Relaxed point defects in In3Ga5O12 (Ia-3d)

Each is one defect in a periodic cell, named by the atoms that it adds and removes. Nearby atoms may have rearranged, and its site needn't be the most stable one. Unless it was free, the lattice is the bulk crystal's, which may come from another functional.

One interstitial Cu atom (CuGa20In12O48, charge +1), loosely relaxed in r2SCAN:
81
Lattice="6.0544 6.0544 -6.0544 6.0544 6.0544 6.0544 6.0544 -6.0544 -6.0544" pbc="T T T"
O 11.856 0.307 -10.187
Ga 10.577 -0.193 -8.886
O 13.328 2.354 -8.816
O 9.43 1.183 -8.394
Ga 12.097 3.004 -7.595
O 8.424 3.339 -7.219
O 7.912 -0.295 -6.724
O 11.423 1.813 -6.382
O 12.788 4.201 -6.384
O 6.75 -4.203 -6.261
Ga 9.16 -1.473 -6.072
Ga 9.132 4.556 -6.051
Ga 6.118 6.008 -6.079
Ga 12.107 6.03 -6.051
In 9.104 1.533 -6.035
In 15.144 4.535 -6.049
O 6.753 1.859 -5.759
O 7.946 5.779 -5.401
O 13.924 6.315 -5.38
O 10.318 -0.284 -5.325
O 9.831 3.359 -4.854
O 8.524 -2.677 -4.844
O 14.447 2.733 -4.843
Ga 6.057 3.058 -4.551
Cu 4.666 -4.398 -4.515
In 6.421 -2.669 -4.531
In 12.122 3.037 -4.531
O 6.407 -0.564 -4.218
O 12.444 0.747 -4.203
O 11.817 5.36 -4.219
O 8.799 1.232 -3.739
O 15.4 4.835 -3.677
O 9.406 7.25 -3.702
O 7.277 3.779 -3.399
O 4.871 2.352 -3.336
O 13.293 8.38 -3.254
Ga 9.092 3.059 -3.065
Ga 2.978 -2.961 -2.975
In 4.555 0.047 -3.014
In 10.617 0.018 -3.025
Ga 7.61 0.073 -2.991
Ga 15.114 3.018 -3.009
In 7.615 6.034 -2.995
Ga 10.613 6.049 -3.027
In 13.62 6.059 -3.009
Ga 9.146 9.08 -2.994
O 4.882 -2.342 -2.799
O 10.897 2.336 -2.677
O 13.285 3.702 -2.678
O 8.788 -1.174 -2.336
O 2.723 1.236 -2.28
O 9.419 4.858 -2.304
O 6.388 0.717 -1.803
O 11.805 6.732 -1.822
O 5.787 5.271 -1.707
In 6.062 3.029 -1.504
Ga 12.092 3.007 -1.467
In 12.101 9.076 -1.502
O 8.304 2.753 -1.301
O 3.751 3.358 -1.203
O 9.771 8.774 -1.184
O 4.263 -0.303 -0.719
O 10.268 0.345 -0.669
O 7.887 6.392 -0.704
Ga 8.897 1.493 -0.171
O 11.44 4.237 -0.244
In 3.079 1.523 0.01
In 9.063 4.586 -0.016
Ga 12.11 6.113 -0.011
Ga 9.082 7.582 0.02
Ga 6.091 6.062 0.06
O 5.391 1.844 0.328
O 11.408 10.268 0.258
O 6.815 4.25 0.396
O 10.277 6.369 0.693
O 9.37 2.78 1.13
Ga 6.092 3.03 1.548
O 8.812 4.922 2.411
O 4.887 3.73 2.748
Ga 7.584 6.105 3.052
O 6.369 5.392 4.22

One interstitial Cu atom (CuGa20In12O48, charge +3), relaxed in r2SCAN:
81
Lattice="6.0544 6.0544 -6.0544 6.0544 6.0544 6.0544 6.0544 -6.0544 -6.0544" pbc="T T T"
O 11.811 0.781 -10.316
Ga 10.595 0.046 -9.079
Ga 9.09 3.034 -9.042
O 13.349 2.314 -8.818
O 9.413 1.232 -8.371
Ga 12.074 2.987 -7.573
O 8.402 3.379 -7.223
O 7.866 -0.279 -6.779
O 6.772 -4.222 -6.369
O 11.419 1.803 -6.357
O 12.786 4.199 -6.404
Ga 9.038 -1.493 -6.064
In 9.062 1.526 -6.051
In 15.115 4.549 -6.066
Ga 12.097 6.019 -6.059
Ga 9.113 4.549 -6.012
Ga 12.023 -0.029 -5.945
O 6.741 1.859 -5.773
O 13.912 6.364 -5.375
O 10.22 -0.307 -5.327
O 7.838 5.793 -5.341
O 8.36 -2.712 -4.857
O 14.446 2.749 -4.884
O 9.766 3.332 -4.828
In 5.986 -2.79 -4.597
Ga 6.022 3.026 -4.56
In 12.125 3.027 -4.55
O 6.359 -0.626 -4.251
O 11.773 5.345 -4.258
O 12.398 0.678 -4.199
Cu 7.566 7.087 -4.058
O 15.473 4.914 -3.758
O 9.376 7.289 -3.805
O 8.788 1.176 -3.701
O 4.84 2.343 -3.343
O 7.256 3.547 -3.282
O 13.329 8.406 -3.334
In 4.539 0.036 -3.06
Ga 15.138 3.084 -3.084
Ga 10.592 6.053 -3.071
Ga 9.149 -2.921 -3.034
Ga 7.559 0.014 -3.021
In 10.594 0.004 -3.029
Ga 9.163 2.922 -2.995
In 13.621 6.078 -3.048
O 4.894 -2.315 -2.736
O 10.966 2.304 -2.717
O 13.322 3.757 -2.745
O 2.719 1.227 -2.4
In 7.567 5.384 -2.351
O 8.753 -1.187 -2.322
O 9.522 4.788 -2.3
O 11.77 6.787 -1.885
O 6.338 0.682 -1.821
O 5.611 5.331 -1.759
In 5.979 2.873 -1.476
Ga 12.15 3.04 -1.532
In 12.126 9.096 -1.52
O 8.432 2.769 -1.157
O 3.703 3.378 -1.23
O 9.769 8.772 -1.226
O 4.184 -0.288 -0.71
O 10.248 0.319 -0.708
O 7.876 6.314 -0.515
O 11.429 4.26 -0.348
In 3.092 1.573 -0.235
Ga 12.038 0.009 -0.105
Ga 12.104 6.113 -0.054
Ga 9.065 1.519 0.022
Ga 9.112 7.59 0.005
In 9.153 4.507 0.157
O 5.32 1.796 0.337
O 6.699 4.189 0.262
O 11.419 10.311 0.313
O 10.293 6.373 0.687
O 9.813 2.693 1.234
Ga 6.068 3.008 1.51
O 8.794 4.851 2.348
O 4.883 3.738 2.71
Ga 7.573 6.051 3.015
O 6.378 5.35 4.215

One interstitial Cu atom (CuGa20In12O48, charge +2, atomic moments summing to 1 μB), relaxed in r2SCAN:
81
Lattice="6.0544 6.0544 -6.0544 6.0544 6.0544 6.0544 6.0544 -6.0544 -6.0544" pbc="T T T"
O 11.756 0.747 -10.329
Ga 10.593 0.032 -9.086
Ga 9.071 3.028 -9.047
O 13.333 2.396 -8.799
O 9.398 1.215 -8.379
Ga 12.084 3.01 -7.57
O 8.393 3.353 -7.23
O 7.872 -0.293 -6.761
O 6.752 -4.217 -6.351
O 11.415 1.809 -6.364
O 12.793 4.205 -6.378
Ga 9.049 -1.508 -6.058
In 9.07 1.52 -6.054
In 15.122 4.546 -6.058
Ga 12.116 6.022 -6.053
Ga 12.039 -0.021 -5.965
Ga 9.102 4.546 -6.034
O 6.74 1.847 -5.758
O 7.854 5.775 -5.42
O 13.929 6.362 -5.366
O 10.236 -0.313 -5.334
O 8.379 -2.729 -4.861
O 14.446 2.734 -4.871
O 9.771 3.339 -4.835
In 5.946 -2.815 -4.573
Ga 6.026 3.023 -4.554
In 12.118 3.029 -4.544
O 6.356 -0.646 -4.242
O 12.405 0.692 -4.206
O 11.79 5.354 -4.24
Cu 7.567 7.182 -4.152
O 9.432 7.304 -3.769
O 8.782 1.182 -3.716
O 15.459 4.889 -3.739
O 4.85 2.337 -3.334
O 7.26 3.592 -3.295
O 13.313 8.394 -3.332
Ga 15.137 3.069 -3.067
Ga 10.595 6.061 -3.057
Ga 9.14 -2.946 -3.02
In 4.539 0.022 -3.047
Ga 7.568 0.003 -3.025
In 10.594 0.001 -3.026
Ga 9.148 2.941 -3.004
In 13.621 6.065 -3.035
O 4.858 -2.314 -2.719
O 10.95 2.31 -2.712
O 13.315 3.738 -2.731
In 7.567 5.51 -2.48
O 2.722 1.217 -2.379
O 8.773 -1.181 -2.325
O 9.498 4.797 -2.29
O 11.783 6.77 -1.858
O 6.354 0.676 -1.827
O 5.636 5.319 -1.768
In 6.024 2.901 -1.484
Ga 12.137 3.035 -1.517
In 12.12 9.088 -1.516
O 8.408 2.741 -1.173
O 3.715 3.365 -1.223
O 9.776 8.774 -1.207
O 4.219 -0.306 -0.71
O 10.252 0.314 -0.71
O 7.872 6.325 -0.561
O 11.416 4.254 -0.336
In 3.133 1.548 -0.211
Ga 12.046 -0.003 -0.078
Ga 9.075 1.515 0.016
Ga 12.104 6.097 -0.039
Ga 9.106 7.584 0.007
In 9.108 4.514 0.129
O 5.358 1.808 0.31
O 6.724 4.204 0.29
O 11.411 10.293 0.312
O 10.282 6.364 0.694
O 9.775 2.72 1.222
Ga 6.057 3.013 1.516
O 8.778 4.857 2.354
O 4.88 3.74 2.716
Ga 7.564 6.055 3.027
O 6.359 5.354 4.212

One interstitial C atom (CGa20In12O48, charge +2), loosely relaxed in r2SCAN:
81
Lattice="6.0544 6.0544 -6.0544 6.0544 6.0544 6.0544 6.0544 -6.0544 -6.0544" pbc="T T T"
O 11.267 0.586 -10.541
C 10.885 1.889 -10.193
Ga 10.548 -0.207 -8.969
O 10.36 1.687 -8.875
O 13.295 2.26 -8.719
Ga 11.957 2.999 -7.622
O 8.469 3.273 -7.177
O 8.118 -0.114 -6.938
O 6.824 -4.283 -6.392
O 12.694 4.163 -6.372
O 11.312 1.817 -6.334
Ga 9.127 -1.456 -6.115
In 15.08 4.474 -6.137
Ga 12.043 5.994 -6.07
Ga 12.103 0.015 -5.995
Ga 8.993 4.579 -5.95
In 9.073 1.562 -5.812
O 6.744 1.857 -5.729
O 13.927 6.24 -5.444
O 10.287 -0.324 -5.274
O 7.716 5.692 -5.186
O 8.47 -2.663 -4.869
O 14.44 2.762 -4.849
O 9.729 3.39 -4.767
In 6.364 -2.727 -4.543
In 12.076 3.027 -4.531
Ga 6.049 3.07 -4.516
O 6.514 -0.602 -4.34
O 12.399 0.718 -4.196
O 11.768 5.344 -4.217
O 9.378 7.248 -3.738
O 8.782 1.213 -3.636
O 15.292 4.886 -3.589
O 4.835 2.386 -3.327
O 7.234 3.684 -3.251
O 13.453 8.29 -3.286
In 4.555 0.117 -3.069
In 13.51 5.981 -3.091
In 10.611 -0.054 -3.04
Ga 7.583 0.001 -2.985
Ga 9.087 3.048 -2.956
Ga 15.078 3 -3.003
Ga 10.573 6.056 -3.031
Ga 9.113 9.033 -2.994
Ga 3.017 -2.823 -2.919
In 7.611 6.057 -2.936
O 10.892 2.35 -2.698
O 13.269 3.688 -2.682
O 4.795 -1.953 -2.614
O 8.735 -1.272 -2.361
O 2.748 1.157 -2.399
O 9.381 4.888 -2.278
O 6.332 0.675 -1.832
O 5.8 5.386 -1.821
O 11.796 6.745 -1.841
In 6.048 2.987 -1.464
Ga 12.086 2.982 -1.477
In 12.105 9.055 -1.482
O 3.728 3.324 -1.194
O 9.781 8.722 -1.188
O 8.416 2.766 -1.118
O 10.275 0.255 -0.882
O 7.867 6.368 -0.629
O 4.099 -0.222 -0.532
O 11.426 4.259 -0.307
Ga 9.026 1.374 -0.144
In 3.016 1.536 0.028
In 9.072 4.58 -0.026
Ga 12.091 6.122 -0.044
Ga 9.067 7.574 0.045
O 5.437 1.807 0.343
O 6.701 4.22 0.316
O 11.358 10.28 0.315
O 10.296 6.385 0.725
O 9.754 2.403 1.212
Ga 6.151 2.979 1.557
O 8.689 4.805 2.172
O 4.923 3.641 2.766
Ga 7.578 6.044 2.984
O 6.465 5.268 4.218
Ga 6.046 6.025 5.949

One interstitial C atom (CGa20In12O48, charge +4), loosely relaxed in r2SCAN:
81
Lattice="6.0544 6.0544 -6.0544 6.0544 6.0544 6.0544 6.0544 -6.0544 -6.0544" pbc="T T T"
O 11.788 0.738 -10.282
Ga 10.614 0.052 -9.083
O 13.325 2.284 -8.78
O 9.492 1.295 -8.295
Ga 12.176 3.016 -7.585
O 8.586 3.602 -7.2
O 7.949 -0.249 -6.762
O 12.807 4.374 -6.476
O 6.825 -4.238 -6.337
O 11.579 1.868 -6.253
Ga 9.115 -1.488 -6.063
In 15.15 4.543 -6.078
In 9.122 1.531 -6.027
Ga 6.026 6.016 -5.965
O 6.72 1.842 -5.839
Ga 9.332 4.658 -5.769
O 10.348 -0.303 -5.344
O 7.887 5.673 -5.193
O 13.85 6.45 -5.228
O 14.358 2.783 -4.928
O 8.414 -2.635 -4.811
O 11.061 5.342 -4.819
O 9.746 3.152 -4.739
In 12.061 3.368 -4.726
In 6.08 -3.018 -4.561
Ga 5.911 2.928 -4.563
O 6.429 -0.641 -4.308
O 15.43 4.96 -3.732
O 9.379 7.276 -3.678
O 8.889 1.132 -3.56
O 4.625 2.218 -3.4
In 4.617 -0.024 -3.257
C 12.887 1.144 -3.347
O 7.059 3.573 -3.292
O 13.362 8.5 -3.226
Ga 15.058 3.191 -3.143
Ga 10.549 5.989 -3.116
Ga 3.171 -3.008 -3.036
In 10.542 -0.243 -2.982
Ga 7.572 -0.03 -3.006
O 11.761 1.813 -2.987
Ga 8.82 2.982 -3.028
In 7.548 6.07 -3.012
Ga 9.064 9.049 -2.982
O 13.117 4.043 -2.915
In 13.74 6.242 -2.944
O 4.975 -2.31 -2.748
O 9.379 4.749 -2.425
O 8.73 -1.26 -2.279
Ga 2.074 -0.723 -2.039
O 11.839 6.627 -2.011
O 6.284 0.705 -1.886
O 5.698 5.323 -1.844
In 5.907 3.023 -1.517
Ga 12.36 3.069 -1.525
In 12.006 9.047 -1.49
O 3.493 3.269 -1.279
O 8.432 2.675 -1.194
O 9.795 8.728 -1.185
O 3.583 0.006 -1.127
O 10.264 0.298 -0.69
O 7.885 6.319 -0.749
O 11.478 4.172 -0.387
Ga 6.143 0.161 -0.079
In 9.062 4.506 -0.057
Ga 6.071 6.009 -0.084
Ga 12.134 6.017 -0.104
Ga 9.092 1.503 0.039
Ga 9.039 7.543 -0.001
In 2.974 1.597 0.217
O 6.749 4.178 0.241
O 5.308 1.875 0.301
O 11.318 10.265 0.37
O 10.285 6.304 0.564
O 9.79 2.747 1.186
Ga 6.124 3.047 1.53
O 6.693 6.321 1.826
O 8.887 4.893 2.415
O 4.86 3.691 2.725
O 7.915 7.433 3.332
O 6.349 5.296 4.335

One interstitial C atom (CGa20In12O48), loosely relaxed in r2SCAN:
81
Lattice="6.0544 6.0544 -6.0544 6.0544 6.0544 6.0544 6.0544 -6.0544 -6.0544" pbc="T T T"
O 11.795 0.742 -10.303
Ga 10.603 0.048 -9.089
O 13.264 2.346 -8.809
O 9.299 1.208 -8.585
Ga 12.02 3.034 -7.639
O 8.519 3.232 -7.187
O 11.191 1.644 -6.859
O 7.921 -0.278 -6.722
O 6.823 -4.31 -6.383
O 12.733 4.211 -6.421
Ga 12.048 0.037 -6.212
Ga 9.085 -1.528 -6.069
Ga 6.07 -0.021 -6.053
In 9.15 1.477 -6.064
Ga 9.101 4.497 -6.007
In 15.212 4.538 -6
Ga 6.064 5.966 -6.003
O 6.72 1.817 -5.75
O 10.321 -0.369 -5.405
O 13.954 6.336 -5.421
O 7.902 5.684 -5.278
O 8.402 -2.746 -4.872
O 14.521 2.776 -4.852
O 9.913 3.327 -4.819
O 12.292 1.262 -4.665
In 6.049 -3.035 -4.568
In 12.22 3.367 -4.568
Ga 6.06 2.996 -4.526
O 6.357 -0.674 -4.244
O 11.84 5.47 -4.225
O 8.767 1.199 -3.744
O 15.482 4.872 -3.716
O 9.369 7.202 -3.686
O 7.296 3.683 -3.363
C 11.955 1.026 -3.336
O 4.878 2.302 -3.329
O 13.266 8.445 -3.322
In 4.485 -0.01 -3.057
Ga 9.08 2.979 -3.074
In 7.571 6.009 -3.066
In 10.438 -0.371 -3.001
Ga 7.537 0.032 -3.047
Ga 3.104 3.066 -3.015
Ga 10.598 6.042 -2.989
In 13.654 6.102 -3.04
Ga 9.016 9.005 -3.007
O 4.816 -2.259 -2.803
O 11.255 2.263 -2.835
O 13.4 3.824 -2.698
O 8.66 -1.253 -2.316
O 9.476 4.761 -2.326
O 2.826 1.232 -2.242
O 5.777 5.272 -1.936
O 6.335 0.699 -1.846
O 11.817 6.723 -1.816
In 6.057 3.021 -1.532
Ga 12.302 3.023 -1.487
In 12.113 9.002 -1.47
O 8.429 2.677 -1.243
O 3.768 3.356 -1.197
O 9.76 8.75 -1.196
O 7.869 6.376 -0.767
O 10.314 0.282 -0.677
O 4.228 -0.321 -0.622
O 11.502 4.172 -0.318
Ga 6.066 0.048 -0.043
In 3.071 1.498 0.02
Ga 9.117 1.505 -0.006
In 9.026 4.544 -0.019
Ga 9.048 7.56 0.013
O 5.394 1.859 0.298
O 6.745 4.281 0.298
O 11.331 10.254 0.426
O 10.239 6.299 0.652
O 9.696 2.807 1.16
Ga 6.059 3.076 1.502
O 8.625 4.967 2.434
O 4.793 3.597 2.725
Ga 9.025 3.101 3.023
Ga 7.492 6.153 3.369
O 6.537 5.034 4.481

One interstitial C atom (CGa20In12O48, charge +1, atomic moments summing to 0.8 μB), loosely relaxed in r2SCAN:
81
Lattice="6.0544 6.0544 -6.0544 6.0544 6.0544 6.0544 6.0544 -6.0544 -6.0544" pbc="T T T"
O 11.794 0.729 -10.319
Ga 10.597 0.03 -9.119
O 13.255 2.317 -8.797
O 9.337 1.199 -8.53
Ga 12.022 3.019 -7.629
O 8.501 3.248 -7.193
O 7.95 -0.273 -6.686
O 11.229 1.685 -6.702
O 6.82 -4.308 -6.397
O 12.719 4.239 -6.44
Ga 12.062 0.007 -6.221
Ga 9.118 -1.524 -6.034
Ga 6.085 -0.021 -6.035
In 9.143 1.482 -6.05
Ga 9.113 4.505 -6.018
In 15.191 4.534 -6.023
Ga 6.061 5.97 -6.015
O 6.737 1.815 -5.724
O 13.96 6.342 -5.437
O 10.371 -0.382 -5.328
O 7.89 5.68 -5.314
O 8.392 -2.746 -4.863
O 14.496 2.79 -4.878
O 9.897 3.342 -4.796
In 6.046 -3.038 -4.557
O 12.407 1.254 -4.57
In 12.196 3.416 -4.592
Ga 6.027 3 -4.531
O 6.363 -0.675 -4.228
O 11.829 5.505 -4.244
O 8.837 1.184 -3.686
O 15.469 4.876 -3.744
O 9.362 7.196 -3.698
O 7.256 3.694 -3.359
C 11.944 1.08 -3.344
O 4.843 2.303 -3.332
O 13.279 8.421 -3.326
In 4.495 -0.001 -3.065
Ga 9.017 3.009 -3.071
In 7.568 6.02 -3.071
Ga 7.552 0.032 -3.039
Ga 3.073 3.073 -3.038
Ga 10.598 6.051 -2.986
In 13.662 6.122 -3.047
Ga 9.011 8.992 -3.009
In 10.459 -0.399 -2.934
O 4.819 -2.279 -2.792
O 11.324 2.249 -2.847
O 13.381 3.866 -2.718
O 8.654 -1.271 -2.304
O 2.73 1.229 -2.309
O 9.467 4.769 -2.332
O 6.34 0.726 -1.86
O 5.755 5.288 -1.929
O 11.831 6.71 -1.807
In 6.033 3.023 -1.53
Ga 12.338 3.065 -1.467
In 12.112 8.968 -1.469
O 8.427 2.693 -1.242
O 3.727 3.345 -1.203
O 9.772 8.732 -1.207
O 4.211 -0.296 -0.666
O 10.32 0.289 -0.728
O 7.865 6.371 -0.75
O 11.498 4.181 -0.312
Ga 6.062 0.072 -0.061
In 3.045 1.502 0.008
Ga 9.12 1.505 -0.027
In 9.042 4.537 -0.022
Ga 9.055 7.56 0.011
O 5.379 1.871 0.288
O 6.753 4.273 0.301
O 11.329 10.256 0.397
O 10.244 6.303 0.662
O 9.721 2.778 1.158
Ga 6.065 3.063 1.502
O 8.649 4.916 2.399
O 4.8 3.596 2.723
Ga 9.049 3.063 3.021
Ga 7.52 6.032 3.331
O 6.447 5.037 4.412

One interstitial C atom (CGa20In12O48, charge +3, atomic moments summing to 0.8 μB), loosely relaxed in r2SCAN:
81
Lattice="6.0544 6.0544 -6.0544 6.0544 6.0544 6.0544 6.0544 -6.0544 -6.0544" pbc="T T T"
O 11.787 0.685 -10.382
Ga 10.596 0.001 -9.178
Ga 9.116 2.998 -9.091
O 13.256 2.201 -8.796
O 9.444 1.182 -8.381
Ga 12.105 2.968 -7.596
O 8.45 3.294 -7.235
O 7.949 -0.318 -6.686
O 6.795 -4.27 -6.47
O 12.802 4.293 -6.512
O 11.525 1.811 -6.257
In 15.146 4.522 -6.077
Ga 9.146 -1.532 -6.016
Ga 6.082 0.011 -6.017
In 9.113 1.499 -6.039
Ga 9.13 4.515 -6.046
O 6.787 1.813 -5.727
O 7.869 5.703 -5.445
O 13.954 6.366 -5.423
O 10.41 -0.358 -5.284
O 8.386 -2.766 -4.872
O 14.412 2.744 -4.89
O 9.859 3.343 -4.79
In 12.218 3.39 -4.709
Ga 6.016 3.028 -4.59
In 6.023 -3.072 -4.538
O 11.826 5.463 -4.277
O 6.366 -0.693 -4.218
O 15.451 4.866 -3.798
O 9.37 7.155 -3.761
O 8.854 1.184 -3.677
O 12.469 1.236 -3.742
O 4.84 2.345 -3.38
O 7.208 3.743 -3.393
O 13.336 8.378 -3.339
In 4.575 0 -3.072
Ga 8.938 3.065 -3.059
In 7.567 6.008 -3.129
In 13.674 6.13 -3.068
In 10.415 -0.525 -2.997
Ga 7.557 0.018 -3.041
C 11.435 1.4 -3.046
Ga 10.608 6.029 -3.012
Ga 9.002 8.912 -3.03
O 13.337 3.823 -2.808
O 4.868 -2.377 -2.741
O 11.007 2.488 -2.582
O 8.624 -1.338 -2.361
O 2.759 1.205 -2.347
O 9.403 4.821 -2.34
O 6.36 0.761 -1.884
O 5.744 5.333 -1.931
O 11.847 6.698 -1.828
In 6.014 3.02 -1.548
In 12.123 8.953 -1.509
Ga 12.454 3.255 -1.374
O 8.372 2.728 -1.233
O 3.705 3.353 -1.231
O 9.746 8.718 -1.218
O 10.271 0.263 -0.786
O 4.241 -0.317 -0.715
O 7.869 6.331 -0.653
O 11.463 4.239 -0.271
Ga 6.04 5.998 -0.198
Ga 6.071 0.079 -0.082
Ga 9.101 1.507 -0.064
In 3.053 1.49 -0.022
In 9.074 4.533 -0.015
Ga 9.068 7.547 0.011
O 11.399 10.247 0.23
O 5.365 1.862 0.257
O 6.738 4.266 0.337
O 10.28 6.349 0.683
O 9.771 2.712 1.153
Ga 6.097 2.995 1.487
O 8.785 4.836 2.326
O 4.814 3.509 2.709
Ga 9.119 9.106 2.978
Ga 7.702 5.93 3.24
O 6.325 5.228 4.137
Ga 6.041 6.012 6.003

One interstitial F atom (FGa20In12O48, charge -1), loosely relaxed in r2SCAN:
81
Lattice="6.0544 6.0544 -6.0544 6.0544 6.0544 6.0544 6.0544 -6.0544 -6.0544" pbc="T T T"
O 11.856 0.415 -10.365
Ga 10.548 0.012 -9.083
Ga 9.125 3.008 -9.043
O 13.384 2.495 -8.784
F 11.217 1.762 -8.661
O 9.114 1.049 -8.379
Ga 12.086 3.099 -7.575
O 8.451 3.324 -7.235
O 7.813 -0.398 -6.707
O 12.837 4.28 -6.358
O 6.745 -4.227 -6.333
O 11.46 1.916 -6.252
Ga 9.087 -1.528 -6.09
Ga 12.087 0.044 -6.087
In 9.05 1.499 -6.06
Ga 9.163 4.546 -6.068
In 15.141 4.542 -6.059
Ga 6.101 5.991 -6.096
O 6.771 1.803 -5.753
O 10.254 -0.282 -5.416
O 7.936 5.727 -5.417
O 13.953 6.401 -5.343
O 8.433 -2.731 -4.885
O 14.431 2.69 -4.877
O 9.77 3.352 -4.826
Ga 6.077 3.016 -4.556
In 6.052 -3.046 -4.483
In 12.106 3.035 -4.531
O 6.381 -0.681 -4.231
O 12.393 0.657 -4.22
O 11.792 5.374 -4.22
O 15.452 4.808 -3.773
O 8.788 1.209 -3.719
O 9.369 7.252 -3.717
O 4.861 2.318 -3.366
O 7.249 3.685 -3.312
O 13.285 8.471 -3.319
Ga 9.112 -2.989 -3.052
In 4.551 0.038 -3.033
Ga 7.575 0.014 -3.031
In 10.603 0.014 -3.027
Ga 9.089 3.032 -3.011
In 13.564 5.989 -3.036
In 7.527 6.054 -3.043
Ga 10.566 6.059 -3.031
O 10.917 2.336 -2.7
O 13.294 3.69 -2.727
O 4.803 -2.035 -2.608
O 2.721 1.167 -2.379
O 8.805 -1.154 -2.341
O 9.368 4.865 -2.332
O 6.397 0.748 -1.829
O 5.691 5.322 -1.818
O 11.778 6.734 -1.83
Ga 12.109 3.02 -1.484
In 6.041 3.052 -1.517
In 12.12 9.055 -1.535
O 3.704 3.301 -1.229
O 9.786 8.781 -1.221
O 8.454 2.734 -1.147
O 10.3 0.291 -0.692
O 7.858 6.392 -0.745
O 4.255 -0.222 -0.629
O 11.374 4.205 -0.291
Ga 6.089 0.049 -0.001
In 3.026 1.511 0.014
Ga 9.143 1.511 0.039
In 9.073 4.545 0.015
Ga 12.096 6.03 0.007
Ga 9.072 7.573 -0.046
O 11.448 10.205 0.238
O 5.399 1.879 0.314
O 6.753 4.266 0.276
O 10.264 6.372 0.672
O 9.862 2.658 1.284
Ga 6.08 3.093 1.505
O 8.735 4.816 2.253
O 4.851 3.763 2.691
Ga 7.575 6.016 2.982
Ga 9.086 9.061 2.991
O 6.386 5.343 4.205

One interstitial F atom (FGa20In12O48, charge +1), loosely relaxed in r2SCAN:
81
Lattice="6.0544 6.0544 -6.0544 6.0544 6.0544 6.0544 6.0544 -6.0544 -6.0544" pbc="T T T"
O 11.874 0.654 -10.323
Ga 10.701 -0.118 -9.166
Ga 9.099 -2.976 -9.1
O 13.296 2.356 -8.792
F 9.934 1.476 -8.591
Ga 12.083 3.052 -7.601
O 8.552 0.182 -7.435
O 8.49 3.297 -7.288
O 7.735 -0.713 -6.562
O 6.77 -4.172 -6.377
O 11.406 1.863 -6.361
O 12.806 4.241 -6.4
Ga 9.123 4.568 -6.105
In 15.168 4.551 -6.128
Ga 9.268 -1.587 -5.955
Ga 12.134 0.034 -6.05
In 9.164 1.612 -5.894
O 6.833 1.794 -5.755
O 7.931 5.768 -5.422
O 13.952 6.373 -5.444
O 10.307 -0.267 -5.301
O 14.465 2.783 -4.877
O 8.47 -2.769 -4.832
O 9.798 3.415 -4.837
In 6.08 -2.996 -4.559
Ga 6.113 3.027 -4.569
In 12.134 3.056 -4.558
O 11.762 5.389 -4.291
O 6.385 -0.662 -4.246
O 12.431 0.755 -4.237
O 15.442 4.927 -3.79
O 8.812 1.238 -3.699
O 9.399 7.239 -3.704
O 4.878 2.395 -3.37
O 7.285 3.748 -3.351
O 13.443 8.347 -3.369
In 13.556 6.047 -3.272
Ga 7.601 0.007 -3.054
In 4.571 0.075 -3.056
In 10.642 0.031 -2.998
Ga 9.116 3.07 -2.998
In 7.606 6.08 -3.04
Ga 10.61 6.063 -3.018
Ga 9.12 9.064 -3.02
O 4.885 -2.214 -2.754
O 13.317 3.776 -2.77
O 10.942 2.381 -2.714
O 8.829 -1.184 -2.378
O 2.742 1.263 -2.358
O 9.404 4.885 -2.309
O 6.391 0.731 -1.875
O 5.771 5.371 -1.818
O 11.864 6.733 -1.849
In 6.093 3.038 -1.527
Ga 12.144 3.103 -1.519
In 12.176 9.057 -1.53
O 8.402 2.741 -1.197
O 3.786 3.355 -1.219
O 9.797 8.774 -1.209
O 4.241 -0.27 -0.755
O 10.319 0.314 -0.699
O 7.885 6.393 -0.696
O 11.374 4.253 -0.31
Ga 6.057 0.013 -0.077
Ga 0.055 0.013 -0.038
In 3.049 1.516 -0.022
Ga 9.128 1.538 -0.022
In 9.082 4.571 -0.025
Ga 12.035 6.084 0.011
Ga 9.064 7.607 -0.004
O 5.403 1.837 0.3
O 6.758 4.248 0.312
O 11.489 10.261 0.255
O 10.273 6.422 0.696
O 9.796 2.753 1.178
Ga 6.132 3.007 1.509
O 8.772 4.943 2.282
O 4.939 3.67 2.735
Ga 9.119 3.196 2.961
Ga 7.587 6.138 3.007
O 6.415 5.381 4.195
